Relaxed crystal structures

CsNa2YBi2 (P-3m1), relaxed in r2SCAN:
{"group": "P-3m1", "cell": {"a": 5.151, "c": 9.428}, "sites": [["Cs", "1a", 0, 0, 0], ["Na", "2d", "1/3", "2/3", 0.2923], ["Y", "1b", 0, 0, 0.5], ["Bi", "2d", "1/3", "2/3", 0.676]]}

CsNa2YBi2 (Pbcm), relaxed in r2SCAN:
{"group": "Pbcm", "cell": {"a": 16.394, "b": 7.587, "c": 7.612}, "sites": [["Y", "4c", 0.2228, 0.25, 0], ["Na", "4c", 0.2237, 0.75, 0], ["Na", "4c", 0.0087, 0.75, 0], ["Bi", "4d", 0.3305, 0.4729, 0.25], ["Bi", "4d", 0.1189, 0.0187, 0.25], ["Cs", "4d", 0.4219, 0.9666, 0.25]]}

CsNa2YBi2 (Pmc21), relaxed in r2SCAN:
{"group": "Pmc2_1", "cell": {"a": 5.258, "b": 9.171, "c": 9.62}, "sites": [["Y", "2a", 0, 0.8354, 0.116], ["Bi", "2a", 0, 0.1089, 0.3015], ["Bi", "2b", 0.5, 0.6622, 0.1818], ["Cs", "2a", 0, 0.3871, -0.0004], ["Na", "2b", 0.5, 0.6776, 0.8402], ["Na", "2b", 0.5, 0.057, 0.8882]]}

CsNa2YBi2 (Pmc21), relaxed in r2SCAN:
{"group": "Pmc2_1", "cell": {"a": 5.267, "b": 8.663, "c": 10.208}, "sites": [["Na", "2a", 0, 0.7726, 0.135], ["Bi", "2a", 0, 0.1281, 0.3411], ["Bi", "2b", 0.5, 0.5825, 0.1786], ["Cs", "2a", 0, 0.3084, 0.9972], ["Y", "2b", 0.5, 0.6783, 0.8863], ["Na", "2b", 0.5, 0.0527, 0.7425]]}

CsNa2YBi2 (Pmmn), relaxed in r2SCAN:
{"group": "Pmmn", "origin": 2, "cell": {"a": 5.226, "b": 5.308, "c": 16.575}, "sites": [["Y", "2a", 0.25, 0.25, 0.2212], ["Na", "2a", 0.25, 0.25, 0.7747], ["Na", "2a", 0.25, 0.25, 0.9925], ["Bi", "2b", 0.25, 0.75, 0.1209], ["Bi", "2b", 0.25, 0.75, 0.6722], ["Cs", "2b", 0.25, 0.75, 0.4238]]}

CsNa2YBi2 (P1), relaxed in r2SCAN:
{"group": "P1", "cell": {"a": 7.676, "b": 7.711, "c": 8.692, "alpha": 103.54, "beta": 76.12, "gamma": 91.72}, "sites": [["Y", "1a", 0, 0, 0], ["Y", "1a", -0.002, 0.504, 0.0137], ["Na", "1a", 0.4954, 0.0056, 0.0225], ["Na", "1a", 0.5045, 0.4997, -0.0099], ["Bi", "1a", 0.175, 0.3053, 0.2069], ["Bi", "1a", 0.7202, 0.8038, 0.2177], ["Bi", "1a", 0.8206, 0.1997, 0.8064], ["Bi", "1a", 0.2818, 0.7016, 0.8009], ["Cs", "1a", 0.6162, 0.35, 0.4191], ["Cs", "1a", 0.1725, 0.8638, 0.4102], ["Na", "1a", 0.0751, 0.4156, 0.5812], ["Na", "1a", 0.6172, 0.8947, 0.6068]]}

CsNa2YBi2 (P-4), relaxed in r2SCAN:
{"group": "P-4", "cell": {"a": 7.593, "c": 16.435}, "sites": [["Na", "1a", 0, 0, 0], ["Na", "1c", 0.5, 0.5, 0], ["Na", "2g", 0, 0.5, 0.9916], ["Y", "2e", 0, 0, 0.2232], ["Y", "2g", 0, 0.5, 0.2231], ["Na", "2f", 0.5, 0.5, 0.2234], ["Na", "2g", 0, 0.5, 0.7762], ["Bi", "4h", 0.2237, 0.2506, 0.3305], ["Bi", "4h", 0.2334, 0.7485, 0.1196], ["Cs", "4h", 0.2755, 0.7583, 0.4222]]}

CsNa2YBi2 (Pbcm), relaxed in r2SCAN:
{"group": "Pbcm", "cell": {"a": 49.113, "b": 7.592, "c": 7.618}, "sites": [["Na", "4c", 0.0029, 0.75, 0], ["Bi", "4d", 0.0396, 0.0222, 0.25], ["Y", "4c", 0.0748, 0.25, 0], ["Na", "4c", 0.0748, 0.75, 0], ["Bi", "4d", 0.11, 0.4781, 0.25], ["Na", "4c", 0.1525, 0.25, 0], ["Na", "4c", 0.1467, 0.75, 0], ["Bi", "4d", 0.1892, 0.9809, 0.25], ["Y", "4c", 0.2239, 0.75, 0], ["Na", "4c", 0.2242, 0.25, 0], ["Bi", "4d", 0.2598, 0.5271, 0.25], ["Cs", "4d", 0.2904, 0.033, 0.25], ["Cs", "4d", 0.3424, 0.5328, 0.25], ["Bi", "4d", 0.3729, 0.0233, 0.25], ["Y", "4c", 0.4082, 0.25, 0], ["Na", "4c", 0.4082, 0.75, 0], ["Bi", "4d", 0.4434, 0.4767, 0.25], ["Cs", "4d", 0.474, 0.9676, 0.25]]}

CsNa2LaBi2 (Pbcm), relaxed in r2SCAN:
{"group": "Pbcm", "cell": {"a": 16.579, "b": 7.747, "c": 7.863}, "sites": [["La", "4c", 0.2239, 0.25, 0], ["Na", "4c", 0.2251, 0.75, 0], ["Na", "4c", 0.0103, 0.75, 0], ["Bi", "4d", 0.3346, 0.4834, 0.25], ["Bi", "4d", 0.1162, 0.0089, 0.25], ["Cs", "4d", 0.4235, 0.9662, 0.25]]}

CsNa2LaBi2 (Pmmn), relaxed in r2SCAN:
{"group": "Pmmn", "origin": 2, "cell": {"a": 5.366, "b": 5.463, "c": 16.718}, "sites": [["La", "2a", 0.25, 0.25, 0.2223], ["Na", "2a", 0.25, 0.25, 0.7731], ["Na", "2a", 0.25, 0.25, 0.9906], ["Bi", "2b", 0.25, 0.75, 0.1178], ["Bi", "2b", 0.25, 0.75, 0.6672], ["Cs", "2b", 0.25, 0.75, 0.4248]]}

CsNaLiYBi2 (Pbcm), relaxed in r2SCAN:
{"group": "Pbcm", "cell": {"a": 16.258, "b": 7.34, "c": 7.509}, "sites": [["Y", "4c", 0.2218, 0.25, 0], ["Li", "4c", 0.2229, 0.75, 0], ["Na", "4c", 0.0088, 0.75, 0], ["Bi", "4d", 0.3249, 0.4925, 0.25], ["Bi", "4d", 0.1234, -0.0002, 0.25], ["Cs", "4d", 0.4214, 0.9725, 0.25]]}

CsNaLiYBi2 (Pmmn), relaxed in r2SCAN:
{"group": "Pmmn", "origin": 2, "cell": {"a": 5.099, "b": 5.191, "c": 16.523}, "sites": [["Y", "2a", 0.25, 0.25, 0.2203], ["Li", "2a", 0.25, 0.25, 0.7763], ["Na", "2a", 0.25, 0.25, 0.9921], ["Bi", "2b", 0.25, 0.75, 0.1228], ["Bi", "2b", 0.25, 0.75, 0.6754], ["Cs", "2b", 0.25, 0.75, 0.4225]]}

CsNa2YBi2 (Pbcm), relaxed in r2SCAN:
{"group": "Pbcm", "cell": {"a": 16.522, "b": 7.552, "c": 14.968}, "sites": [["Y", "8e", 0.2219, -0.0055, 0.8821], ["Na", "8e", 0.2239, 0.0076, 0.1347], ["Na", "8e", 0.0088, -0.0239, 0.124], ["Bi", "4d", 0.3312, 0.2969, 0.25], ["Bi", "4c", 0.3284, 0.75, 0], ["Bi", "4d", 0.117, 0.7186, 0.25], ["Bi", "4c", 0.1203, 0.25, 0], ["Cs", "4d", 0.4222, 0.7953, 0.25], ["Cs", "4c", 0.4242, 0.25, 0]]}

CsNa2YBi2 (P2/c), relaxed in r2SCAN:
{"group": "P2/c", "cell": {"a": 11.886, "b": 16.493, "c": 7.562, "beta": 108.37}, "sites": [["Y", "2e", 0, 0.2226, 0.25], ["Y", "4g", 0.3444, 0.2219, 0.4173], ["Na", "2e", 0, 0.223, 0.75], ["Na", "4g", 0.3201, 0.224, 0.9032], ["Na", "2e", 0, 0.009, 0.75], ["Na", "4g", 0.3353, 0.0085, 0.9385], ["Bi", "4g", 0.1704, 0.3309, 0.5485], ["Bi", "2f", 0.5, 0.3287, 0.25], ["Bi", "4g", 0.169, 0.1181, 0.1092], ["Bi", "2f", 0.5, 0.1201, 0.75], ["Cs", "4g", 0.1656, 0.4217, 0.045], ["Cs", "2f", 0.5, 0.4247, 0.75]]}
